Relaxed structures from a DFT study of Zr in place of Al at the 180° domain wall on (10-10) in wurtzite AlN

They can include metastable forms and reference structures, such as a clean host or a free molecule. Learned potentials proposed many of the starting structures, and made any amorphous part.

The defect with the wall at one place (Al215N216Zr, charge +1), relaxed in r2SCAN+rVV10:
432
Lattice="14.9181 0 0 0 12.4148 0 -0.0006 1.5534 24.2525" pbc="T T T"
N 2.709 2.242 0.939
Al 4.63 2.242 0.949
N 7.681 2.242 0.94
N 12.655 2.243 0.944
N 2.71 5.346 0.94
Al 4.631 5.346 0.949
N 7.68 5.346 0.941
N 12.653 5.347 0.947
N 2.71 8.449 0.94
Al 4.631 8.45 0.949
N 7.68 8.45 0.941
N 12.653 8.449 0.947
N 2.709 11.554 0.939
Al 4.63 11.554 0.948
N 7.681 11.554 0.94
N 12.655 11.553 0.944
Al 9.6 2.243 0.951
Al 14.574 2.242 0.954
Al 9.6 5.346 0.951
Al 14.572 5.348 0.959
Al 9.6 8.45 0.951
Al 14.572 8.448 0.959
Al 9.6 11.553 0.95
Al 14.574 11.554 0.954
N 0.24 0.691 1.815
Al 2.128 0.691 1.804
N 5.212 0.691 1.813
Al 7.099 0.691 1.804
N 10.184 0.691 1.814
Al 12.072 0.691 1.807
N 0.24 3.794 1.816
Al 2.128 3.795 1.804
N 5.212 3.794 1.813
Al 7.099 3.794 1.805
N 10.184 3.794 1.815
Al 12.071 3.794 1.808
N 0.241 6.898 1.821
Al 2.128 6.898 1.806
N 5.212 6.898 1.814
Al 7.099 6.898 1.805
N 10.183 6.898 1.815
Al 12.069 6.898 1.81
N 0.24 10.002 1.815
Al 2.128 10.002 1.804
N 5.212 10.002 1.813
Al 7.099 10.002 1.804
N 10.184 10.002 1.814
Al 12.07 10.002 1.807
N 2.719 0.691 3.601
Al 4.615 0.691 3.61
N 7.691 0.691 3.602
Al 9.587 0.691 3.61
N 12.664 0.691 3.603
Al 14.561 0.691 3.611
N 2.719 3.794 3.601
Al 4.615 3.794 3.61
N 7.691 3.794 3.602
Al 9.587 3.794 3.611
N 12.664 3.794 3.604
Al 14.561 3.794 3.612
N 2.72 6.898 3.602
Al 4.615 6.898 3.611
N 7.691 6.898 3.602
Al 9.586 6.898 3.611
N 12.664 6.898 3.605
Al 14.56 6.898 3.614
N 2.719 10.002 3.601
Al 4.615 10.002 3.61
N 7.691 10.002 3.602
Al 9.587 10.002 3.611
N 12.664 10.002 3.603
Al 14.56 10.002 3.611
N 0.233 2.242 4.497
Al 2.129 2.243 4.489
N 5.205 2.243 4.497
Al 7.101 2.243 4.49
N 10.177 2.242 4.497
Al 12.073 2.243 4.491
N 0.233 5.346 4.498
Al 2.129 5.346 4.49
N 5.205 5.346 4.497
Al 7.101 5.346 4.49
N 10.177 5.346 4.498
Al 12.073 5.346 4.491
N 0.233 8.451 4.497
Al 2.129 8.45 4.489
N 5.205 8.45 4.497
Al 7.101 8.45 4.49
N 10.177 8.45 4.497
Al 12.073 8.45 4.49
N 0.233 11.554 4.497
Al 2.129 11.554 4.489
N 5.205 11.554 4.497
Al 7.101 11.554 4.49
N 10.177 11.554 4.497
Al 12.073 11.554 4.49
N 2.727 2.243 6.285
Al 4.614 2.243 6.296
N 7.698 2.243 6.286
Al 9.585 2.243 6.295
N 12.671 2.243 6.286
Al 14.559 2.243 6.294
N 2.727 5.346 6.285
Al 4.614 5.346 6.296
N 7.697 5.346 6.286
Al 9.585 5.346 6.295
N 12.671 5.347 6.286
Al 14.559 5.347 6.295
N 2.728 8.45 6.284
Al 4.614 8.45 6.295
N 7.697 8.45 6.285
Al 9.584 8.45 6.295
N 12.671 8.45 6.285
Al 14.559 8.451 6.293
N 2.727 11.554 6.284
Al 4.614 11.554 6.296
N 7.698 11.554 6.285
Al 9.585 11.554 6.295
N 12.671 11.554 6.285
Al 14.559 11.553 6.294
Al 2.144 0.691 7.149
Al 12.087 0.691 7.149
Al 2.144 3.795 7.149
Al 12.086 3.795 7.149
Al 2.145 6.899 7.149
Al 12.086 6.899 7.149
Al 2.145 10.002 7.149
Al 12.086 10.002 7.149
N 0.224 0.69 7.154
N 5.195 0.691 7.159
Al 7.115 0.691 7.151
N 10.167 0.691 7.157
N 0.224 3.795 7.155
N 5.195 3.794 7.16
Al 7.115 3.795 7.151
N 10.167 3.795 7.157
N 0.225 6.9 7.154
N 5.195 6.898 7.159
Al 7.115 6.899 7.151
N 10.166 6.899 7.157
N 0.225 10.001 7.154
N 5.195 10.002 7.159
Al 7.115 10.002 7.151
N 10.166 10.002 7.157
Al 0.321 0.689 9.027
N 2.241 0.69 9.03
Al 5.295 0.691 9.035
N 7.213 0.691 9.031
Al 10.265 0.69 9.033
N 12.185 0.69 9.029
Al 0.321 3.797 9.027
N 2.241 3.796 9.03
Al 5.295 3.795 9.035
N 7.214 3.795 9.031
Al 10.265 3.796 9.033
N 12.185 3.796 9.029
Al 0.322 6.902 9.027
N 2.241 6.9 9.029
Al 5.295 6.899 9.035
N 7.213 6.899 9.031
Al 10.265 6.9 9.032
N 12.184 6.901 9.028
Al 0.322 9.999 9.027
N 2.241 10.001 9.029
Al 5.295 10.002 9.035
N 7.213 10.002 9.031
Al 10.265 10.001 9.032
N 12.184 10 9.028
Al 2.824 2.243 9.887
N 4.711 2.243 9.906
Al 7.796 2.243 9.89
N 9.684 2.243 9.902
Al 12.767 2.243 9.884
N 14.655 2.243 9.893
Al 2.825 5.348 9.887
N 4.712 5.347 9.906
Al 7.795 5.348 9.89
N 9.682 5.348 9.902
Al 12.766 5.35 9.883
N 14.655 5.352 9.891
Al 2.824 8.45 9.891
N 4.711 8.45 9.907
Al 7.795 8.45 9.892
N 9.682 8.45 9.904
Al 12.767 8.45 9.888
N 14.656 8.45 9.903
N 14.655 11.549 9.892
Al 2.825 11.553 9.887
N 4.712 11.554 9.906
Al 7.795 11.553 9.89
N 9.682 11.553 9.902
Al 12.767 11.551 9.884
Al 0.337 2.243 11.676
N 2.233 2.243 11.693
Al 5.314 2.243 11.695
N 7.207 2.243 11.693
Al 10.281 2.243 11.691
N 12.178 2.243 11.689
N 2.234 5.349 11.691
Al 5.312 5.349 11.695
N 7.206 5.348 11.694
Al 0.34 5.36 11.673
Al 10.28 5.35 11.691
N 12.175 5.353 11.685
Al 0.338 8.451 11.692
N 2.232 8.451 11.694
Al 5.311 8.451 11.697
N 7.205 8.451 11.694
Al 10.282 8.451 11.693
N 12.178 8.451 11.69
Al 0.34 11.542 11.673
N 12.175 11.548 11.685
N 2.234 11.552 11.691
Al 5.312 11.552 11.695
N 7.206 11.553 11.694
Al 10.28 11.551 11.691
Al 2.827 3.798 12.574
N 4.723 3.796 12.592
Al 7.795 3.796 12.58
N 9.692 3.796 12.583
Al 12.76 3.803 12.565
N 14.661 3.808 12.55
Al 2.822 6.9 12.584
N 4.719 6.899 12.592
Al 7.793 6.9 12.585
N 9.692 6.9 12.589
Al 12.764 6.901 12.58
N 14.665 6.899 12.587
Al 2.822 10.001 12.584
N 4.72 10.003 12.592
Al 7.793 10.001 12.585
N 9.692 10.002 12.589
Al 12.764 10.001 12.58
N 14.665 10.003 12.588
Al 2.827 13.104 12.574
N 4.723 13.106 12.592
Al 7.795 13.105 12.58
N 9.692 13.105 12.583
Al 12.76 13.099 12.565
N 14.661 13.093 12.55
Al 0.341 3.832 14.312
Al 0.341 13.07 14.312
N 2.233 3.794 14.379
Al 5.327 3.8 14.377
N 7.222 3.794 14.382
Al 10.271 3.807 14.37
N 12.167 3.812 14.365
Al 0.336 6.904 14.374
N 2.233 6.897 14.383
Al 5.312 6.901 14.38
N 7.207 6.9 14.382
Al 10.282 6.903 14.377
N 12.182 6.901 14.378
Al 0.336 9.997 14.374
N 2.233 10.005 14.383
Al 5.312 10.001 14.38
N 7.207 10.002 14.382
Al 10.282 9.998 14.377
N 12.182 10 14.378
N 2.233 13.107 14.379
Al 5.327 13.102 14.377
N 7.222 13.107 14.382
Al 10.271 13.095 14.37
N 12.167 13.09 14.365
N 14.613 2.244 15.11
Al 2.867 2.243 15.239
Al 12.708 2.244 15.213
N 4.745 2.243 15.273
Al 7.811 2.243 15.278
N 9.721 2.243 15.282
Al 2.831 5.35 15.275
N 4.727 5.344 15.281
N 14.666 5.34 15.282
Al 7.799 5.352 15.274
N 9.694 5.352 15.276
Al 12.759 5.353 15.272
Al 2.826 8.451 15.276
N 4.721 8.451 15.279
Al 7.796 8.451 15.276
N 9.694 8.451 15.279
Al 12.765 8.451 15.276
N 14.667 8.451 15.28
N 9.694 11.55 15.276
Al 12.759 11.548 15.272
Al 2.831 11.552 15.275
N 4.727 11.557 15.281
Al 7.799 11.55 15.274
N 14.667 11.561 15.282
Zr 0.253 2.244 17.07
N 2.319 2.244 17.071
Al 5.325 2.244 17.072
N 7.223 2.244 17.071
Al 10.306 2.244 17.071
N 12.268 2.244 17.07
N 2.234 5.347 17.073
N 7.223 5.346 17.072
Al 0.341 5.416 17.073
Al 5.328 5.353 17.07
Al 10.271 5.36 17.067
N 12.167 5.366 17.064
Al 0.34 8.451 17.071
N 2.237 8.451 17.07
Al 5.313 8.451 17.07
N 7.209 8.451 17.07
Al 10.277 8.451 17.071
N 12.175 8.451 17.068
Al 0.341 11.486 17.073
Al 5.328 11.549 17.07
Al 10.271 11.542 17.067
N 12.167 11.536 17.064
N 2.234 11.555 17.073
N 7.222 11.556 17.072
Al 2.868 3.827 17.987
N 4.745 3.8 17.971
Al 7.811 3.794 17.968
N 9.721 3.792 17.967
Al 12.708 3.848 18.001
Al 2.832 6.906 17.972
N 4.726 6.898 17.967
Al 7.797 6.903 17.971
N 9.693 6.902 17.972
Al 12.761 6.912 17.972
N 14.661 6.925 17.979
Al 2.832 9.996 17.972
N 4.726 10.004 17.967
Al 7.797 9.999 17.971
N 9.693 9.999 17.972
Al 12.761 9.99 17.972
N 14.661 9.976 17.979
Al 2.868 13.075 17.987
N 4.745 13.101 17.971
Al 7.811 13.108 17.968
N 9.721 13.11 17.967
Al 12.708 13.054 18
N 14.613 3.936 18.053
N 14.613 12.966 18.053
Al 0.339 3.833 19.832
N 2.233 3.798 19.76
Al 5.326 3.797 19.77
N 7.222 3.796 19.759
Al 10.27 3.798 19.78
N 12.167 3.8 19.784
Al 0.333 6.909 19.776
N 2.233 6.899 19.76
Al 5.311 6.901 19.765
N 7.208 6.9 19.761
Al 10.278 6.902 19.767
N 12.179 6.9 19.763
Al 0.333 9.993 19.776
N 2.233 10.004 19.76
Al 5.311 10.002 19.765
N 7.208 10.002 19.761
Al 10.278 10.001 19.767
N 12.179 10.002 19.763
Al 0.339 13.069 19.832
N 2.233 13.105 19.76
Al 5.326 13.105 19.77
N 7.222 13.106 19.759
Al 10.269 13.104 19.78
N 12.167 13.102 19.784
Al 2.833 2.244 20.657
N 4.726 2.244 20.653
Al 7.801 2.244 20.659
N 9.693 2.244 20.664
Al 12.762 2.244 20.665
N 14.665 2.244 20.653
N 4.724 5.346 20.656
Al 2.832 5.354 20.662
Al 7.799 5.352 20.657
N 9.692 5.352 20.662
Al 12.764 5.358 20.672
N 14.661 5.37 20.691
Al 2.826 8.451 20.657
N 4.72 8.451 20.656
Al 7.798 8.451 20.656
N 9.693 8.451 20.66
Al 12.768 8.451 20.662
N 14.663 8.451 20.669
Al 2.832 11.548 20.662
Al 12.764 11.544 20.672
N 14.661 11.532 20.691
N 4.724 11.556 20.656
Al 7.799 11.55 20.657
N 9.692 11.55 20.662
N 2.225 2.244 22.442
N 7.198 2.244 22.446
N 2.227 5.348 22.448
N 7.198 5.348 22.446
N 2.225 8.451 22.446
N 7.197 8.451 22.445
N 2.227 11.554 22.448
N 7.198 11.555 22.446
Al 0.338 2.244 22.472
Al 5.312 2.244 22.461
Al 10.282 2.244 22.467
N 12.172 2.244 22.452
Al 5.312 5.348 22.462
Al 0.339 5.358 22.485
Al 10.28 5.35 22.466
N 12.167 5.351 22.457
Al 0.337 8.451 22.471
Al 5.311 8.451 22.459
Al 10.281 8.451 22.463
N 12.169 8.451 22.451
Al 0.339 11.544 22.485
Al 5.312 11.554 22.462
Al 10.28 11.552 22.466
N 12.167 11.552 22.457
Al 2.81 3.796 23.318
N 4.728 3.795 23.319
Al 7.78 3.796 23.318
N 9.7 3.796 23.322
Al 12.751 3.798 23.324
N 14.673 3.796 23.323
Al 2.811 6.901 23.32
N 4.729 6.9 23.32
Al 7.779 6.9 23.318
N 9.698 6.901 23.323
Al 12.752 6.902 23.327
N 14.672 6.905 23.335
Al 2.811 10.001 23.32
N 4.729 10.003 23.32
Al 7.779 10.002 23.318
N 9.698 10.002 23.323
Al 12.752 10 23.327
N 14.672 9.998 23.335
Al 2.81 13.107 23.318
N 4.728 13.107 23.318
Al 7.78 13.107 23.318
N 9.7 13.107 23.322
Al 12.751 13.105 23.324
N 14.673 13.106 23.323

The defect with the wall at one place (Al215N216Zr, charge +1), relaxed in r2SCAN+rVV10:
432
Lattice="14.9181 0 0 0 12.4148 0 -0.0006 1.5534 24.2525" pbc="T T T"
N 2.726 2.245 0.936
Al 4.646 2.244 0.941
N 7.697 2.243 0.94
Al 9.616 2.243 0.944
N 12.669 2.244 0.938
Al 14.589 2.246 0.936
N 2.726 5.344 0.936
Al 4.646 5.345 0.941
N 7.697 5.346 0.94
Al 9.616 5.346 0.944
N 12.669 5.345 0.938
Al 14.589 5.343 0.936
N 2.725 8.449 0.938
Al 4.645 8.449 0.941
N 7.697 8.45 0.94
Al 9.616 8.45 0.944
N 12.67 8.449 0.939
Al 14.59 8.448 0.936
N 2.725 11.555 0.938
Al 4.645 11.554 0.941
N 7.697 11.554 0.94
Al 9.616 11.554 0.944
N 12.67 11.554 0.939
Al 14.59 11.555 0.936
N 0.256 0.695 1.8
Al 2.144 0.694 1.792
N 5.228 0.692 1.811
Al 7.115 0.691 1.799
N 10.199 0.691 1.815
Al 12.085 0.692 1.796
N 0.254 3.794 1.812
Al 2.143 3.794 1.797
N 5.228 3.794 1.813
Al 7.115 3.794 1.801
N 10.199 3.794 1.816
Al 12.086 3.794 1.799
N 0.256 6.893 1.8
Al 2.144 6.895 1.792
N 5.228 6.897 1.811
Al 7.115 6.897 1.799
N 10.198 6.898 1.815
Al 12.085 6.897 1.796
N 0.256 10.002 1.802
Al 2.143 10.002 1.793
N 5.227 10.002 1.811
Al 7.114 10.002 1.799
N 10.199 10.002 1.815
Al 12.087 10.002 1.796
N 2.735 0.697 3.594
Al 4.63 0.694 3.599
N 7.704 0.692 3.603
Al 9.598 0.693 3.604
N 12.676 0.693 3.6
Al 14.571 0.703 3.582
N 2.732 3.794 3.599
Al 4.628 3.795 3.602
N 7.705 3.794 3.603
Al 9.599 3.794 3.606
N 12.678 3.794 3.603
Al 14.572 3.794 3.601
N 2.735 6.892 3.594
Al 4.63 6.895 3.599
N 7.704 6.897 3.603
Al 9.598 6.896 3.604
N 12.676 6.896 3.6
Al 14.571 6.886 3.582
N 2.732 10.002 3.598
Al 4.629 10.002 3.6
N 7.704 10.002 3.602
Al 9.596 10.002 3.603
N 12.677 10.002 3.602
Al 14.573 10.002 3.585
N 0.245 2.242 4.496
Al 2.146 2.245 4.488
N 5.218 2.244 4.498
Al 7.117 2.244 4.494
N 10.191 2.242 4.501
Al 12.088 2.244 4.492
N 0.245 5.346 4.496
Al 2.146 5.345 4.488
N 5.218 5.346 4.498
Al 7.117 5.345 4.494
N 10.191 5.346 4.501
Al 12.088 5.345 4.492
N 0.25 8.437 4.459
Al 2.15 8.443 4.474
N 5.218 8.449 4.492
Al 7.115 8.449 4.489
N 10.187 8.45 4.501
Al 12.083 8.447 4.483
N 0.25 11.567 4.459
Al 2.15 11.561 4.474
N 5.218 11.555 4.492
Al 7.115 11.555 4.489
N 10.187 11.554 4.501
Al 12.083 11.556 4.483
Al 14.57 8.413 6.221
Al 14.57 11.591 6.221
N 2.728 2.245 6.287
Al 4.628 2.247 6.286
N 7.703 2.244 6.291
Al 9.598 2.244 6.289
N 12.677 2.241 6.292
Al 14.574 2.248 6.283
N 2.728 5.344 6.287
Al 4.628 5.342 6.286
N 7.703 5.346 6.291
Al 9.598 5.345 6.289
N 12.677 5.348 6.292
Al 14.574 5.341 6.283
N 2.743 8.434 6.274
Al 4.639 8.439 6.279
Al 9.583 8.446 6.286
N 7.688 8.451 6.291
N 12.677 8.451 6.288
N 2.743 11.57 6.274
Al 4.639 11.565 6.279
N 7.688 11.553 6.291
Al 9.583 11.558 6.286
N 12.677 11.553 6.288
N 0.297 10.002 7.019
Al 2.201 10.002 7.121
Al 12.043 10.002 7.148
N 0.244 0.684 7.191
Al 2.151 0.697 7.181
N 5.216 0.696 7.185
Al 7.111 0.696 7.183
N 10.183 0.688 7.19
Al 12.079 0.694 7.184
N 0.243 3.795 7.189
Al 2.145 3.795 7.184
N 5.216 3.795 7.187
Al 7.114 3.795 7.185
N 10.189 3.795 7.188
Al 12.084 3.795 7.184
N 0.244 6.905 7.191
Al 2.151 6.892 7.181
N 5.216 6.893 7.185
Al 7.111 6.894 7.183
N 10.183 6.901 7.19
Al 12.079 6.896 7.184
N 5.189 10.002 7.191
Al 7.099 10.002 7.187
N 10.165 10.002 7.182
N 2.743 0.71 8.973
Al 4.639 0.704 8.976
N 7.688 0.69 8.98
Al 9.582 0.696 8.979
N 12.676 0.691 8.981
Al 14.569 0.76 8.981
N 2.735 3.795 8.976
Al 4.633 3.795 8.979
N 7.701 3.795 8.979
Al 9.597 3.795 8.979
N 12.673 3.795 8.979
Al 14.57 3.795 8.98
Al 14.569 6.829 8.981
N 2.743 6.88 8.973
Al 4.639 6.886 8.976
N 7.688 6.9 8.98
Al 9.582 6.893 8.979
N 12.676 6.899 8.981
N 2.642 10.002 8.979
Al 4.603 10.002 8.98
N 7.686 10.002 8.98
Al 9.585 10.002 8.98
N 12.59 10.002 8.98
Zr 14.657 10.002 8.979
N 5.218 2.246 9.881
Al 7.113 2.247 9.88
N 10.184 2.242 9.876
Al 12.078 2.249 9.88
N 0.249 2.269 9.887
Al 2.148 2.256 9.881
N 0.249 5.321 9.887
Al 2.149 5.334 9.881
N 5.217 5.343 9.881
Al 7.113 5.343 9.88
N 10.184 5.348 9.876
Al 12.078 5.34 9.88
Al 2.202 8.398 9.909
N 10.165 8.445 9.88
Al 12.042 8.419 9.896
N 5.189 8.454 9.876
Al 7.098 8.452 9.876
Al 2.201 11.607 9.909
N 5.189 11.551 9.876
Al 7.099 11.553 9.876
N 10.165 11.559 9.88
Al 12.042 11.585 9.895
N 0.297 8.31 9.962
N 0.297 11.695 9.962
N 2.731 2.244 11.672
Al 4.632 2.246 11.676
N 7.702 2.244 11.67
Al 9.599 2.245 11.674
N 12.676 2.243 11.668
Al 14.577 2.253 11.685
N 2.731 5.346 11.672
Al 4.632 5.344 11.676
N 7.702 5.346 11.67
Al 9.598 5.345 11.674
N 12.676 5.348 11.669
Al 14.577 5.337 11.685
N 2.742 8.446 11.692
Al 4.64 8.448 11.689
Al 9.584 8.449 11.679
N 12.677 8.448 11.669
Al 14.571 8.413 11.741
N 7.688 8.45 11.668
N 2.743 11.559 11.692
Al 4.64 11.557 11.689
N 7.688 11.555 11.668
Al 9.584 11.556 11.679
N 12.677 11.556 11.669
Al 14.571 11.591 11.741
N 0.246 3.795 12.578
Al 2.142 3.795 12.571
N 5.217 3.795 12.569
Al 7.112 3.795 12.565
N 10.19 3.795 12.565
Al 12.084 3.795 12.566
N 0.249 6.876 12.6
Al 2.146 6.888 12.581
N 5.218 6.894 12.571
Al 7.111 6.894 12.566
N 10.186 6.9 12.565
Al 12.078 6.892 12.57
N 0.245 10.002 12.562
Al 2.148 10.002 12.574
N 5.217 10.002 12.573
Al 7.108 10.002 12.568
N 10.184 10.002 12.562
Al 12.077 10.002 12.566
N 0.249 13.129 12.6
Al 2.146 13.117 12.581
N 5.218 13.111 12.571
Al 7.111 13.111 12.566
N 10.186 13.105 12.565
Al 12.078 13.113 12.57
N 2.74 3.795 14.36
Al 4.629 3.795 14.372
N 7.712 3.795 14.354
Al 9.599 3.795 14.368
N 12.684 3.795 14.355
Al 14.573 3.795 14.379
N 2.742 6.896 14.366
Al 4.63 6.896 14.375
N 7.711 6.899 14.355
Al 9.598 6.898 14.37
N 12.683 6.898 14.357
Al 14.571 6.888 14.393
N 2.738 10.003 14.361
Al 4.627 10.003 14.376
N 7.712 10.003 14.355
Al 9.598 10.003 14.37
N 12.685 10.003 14.351
Al 14.572 10.003 14.381
N 2.742 13.109 14.366
Al 4.63 13.109 14.375
N 7.712 13.106 14.355
Al 9.598 13.107 14.37
N 12.683 13.107 14.357
Al 14.57 13.117 14.393
N 0.237 2.249 15.244
Al 2.158 2.246 15.236
N 5.211 2.245 15.232
Al 7.13 2.244 15.227
N 10.181 2.244 15.229
Al 12.099 2.245 15.229
N 0.237 5.342 15.244
Al 2.158 5.344 15.236
N 5.211 5.346 15.232
Al 7.13 5.346 15.227
N 10.181 5.347 15.229
Al 12.099 5.345 15.228
Al 2.159 8.449 15.233
N 0.237 8.45 15.232
N 5.21 8.45 15.231
Al 7.129 8.45 15.227
N 10.182 8.451 15.227
Al 12.1 8.451 15.227
N 0.237 11.555 15.232
Al 2.159 11.556 15.233
N 5.21 11.555 15.231
Al 7.129 11.555 15.227
N 10.182 11.554 15.227
Al 12.1 11.555 15.227
Al 0.338 2.246 17.121
N 2.257 2.244 17.109
Al 5.31 2.244 17.112
N 7.23 2.244 17.102
Al 10.28 2.244 17.111
N 12.2 2.244 17.102
Al 0.338 5.345 17.121
N 2.258 5.346 17.109
Al 5.31 5.347 17.112
N 7.23 5.347 17.102
Al 10.28 5.347 17.111
N 12.2 5.347 17.102
Al 0.337 8.451 17.115
N 2.256 8.451 17.105
Al 5.31 8.451 17.112
N 7.23 8.451 17.101
Al 10.28 8.451 17.11
N 12.201 8.451 17.1
Al 0.337 11.555 17.115
N 2.256 11.555 17.105
Al 5.31 11.555 17.112
N 7.23 11.555 17.101
Al 10.28 11.555 17.11
N 12.201 11.554 17.1
Al 2.841 3.795 17.971
N 4.728 3.795 17.977
Al 7.811 3.795 17.966
N 9.698 3.795 17.975
Al 12.782 3.795 17.967
N 14.669 3.795 17.982
Al 2.84 6.899 17.969
N 4.727 6.899 17.976
Al 7.811 6.899 17.966
N 9.698 6.9 17.974
Al 12.782 6.899 17.966
N 14.67 6.9 17.977
Al 2.839 10.003 17.968
N 4.726 10.003 17.975
Al 7.811 10.003 17.966
N 9.698 10.003 17.974
Al 12.782 10.003 17.966
N 14.67 10.003 17.976
Al 2.84 13.107 17.969
N 4.726 13.107 17.976
Al 7.811 13.107 17.966
N 9.698 13.106 17.975
Al 12.782 13.107 17.966
N 14.67 13.106 17.977
Al 0.35 3.796 19.776
N 2.246 3.795 19.766
Al 5.324 3.795 19.773
N 7.219 3.796 19.764
Al 10.295 3.795 19.772
N 12.19 3.796 19.764
Al 0.35 6.9 19.773
N 2.246 6.9 19.765
Al 5.324 6.899 19.772
N 7.219 6.899 19.763
Al 10.295 6.899 19.771
N 12.191 6.9 19.762
Al 0.35 10.003 19.773
N 2.246 10.003 19.764
Al 5.323 10.003 19.772
N 7.219 10.003 19.763
Al 10.295 10.003 19.771
N 12.191 10.003 19.762
Al 0.35 13.106 19.773
N 2.246 13.106 19.765
Al 5.324 13.107 19.772
N 7.219 13.107 19.763
Al 10.295 13.107 19.772
N 12.191 13.107 19.763
Al 2.837 2.244 20.653
N 4.733 2.244 20.659
Al 7.809 2.244 20.652
N 9.705 2.244 20.659
Al 12.781 2.244 20.651
N 14.677 2.243 20.659
Al 2.837 5.348 20.652
N 4.733 5.348 20.658
Al 7.809 5.348 20.651
N 9.705 5.348 20.658
Al 12.781 5.348 20.651
N 14.677 5.348 20.658
Al 2.837 8.451 20.652
N 4.733 8.451 20.658
Al 7.809 8.451 20.651
N 9.705 8.451 20.658
Al 12.781 8.451 20.651
N 14.677 8.451 20.658
Al 2.837 11.555 20.652
N 4.733 11.555 20.659
Al 7.809 11.555 20.651
N 9.705 11.555 20.659
Al 12.781 11.555 20.651
N 14.677 11.554 20.658
N 2.239 2.244 22.447
N 7.212 2.244 22.447
N 12.183 2.244 22.446
N 2.239 5.348 22.446
N 7.213 5.348 22.447
N 12.182 5.348 22.445
N 2.239 8.451 22.447
N 7.212 8.451 22.447
N 12.183 8.451 22.446
N 2.239 11.555 22.447
N 7.212 11.555 22.447
N 12.183 11.555 22.446
Al 0.351 2.244 22.456
Al 5.325 2.244 22.457
Al 10.296 2.244 22.457
Al 0.351 5.348 22.454
Al 5.326 5.348 22.456
Al 10.296 5.348 22.457
Al 0.351 8.451 22.455
Al 5.325 8.451 22.456
Al 10.296 8.451 22.457
Al 0.351 11.555 22.456
Al 5.325 11.555 22.457
Al 10.296 11.555 22.457
Al 2.824 3.797 23.31
N 4.744 3.796 23.318
Al 7.795 3.796 23.313
N 9.715 3.796 23.321
Al 12.765 3.796 23.31
N 14.685 3.797 23.315
Al 2.824 6.899 23.31
N 4.744 6.899 23.318
Al 7.795 6.899 23.313
N 9.715 6.899 23.321
Al 12.765 6.899 23.31
N 14.685 6.898 23.316
Al 2.823 10.003 23.311
N 4.743 10.003 23.319
Al 7.795 10.003 23.313
N 9.715 10.003 23.321
Al 12.766 10.003 23.31
N 14.686 10.003 23.316
Al 2.823 13.107 23.311
N 4.743 13.107 23.319
Al 7.795 13.107 23.313
N 9.715 13.107 23.321
Al 12.766 13.107 23.31
N 14.686 13.107 23.316
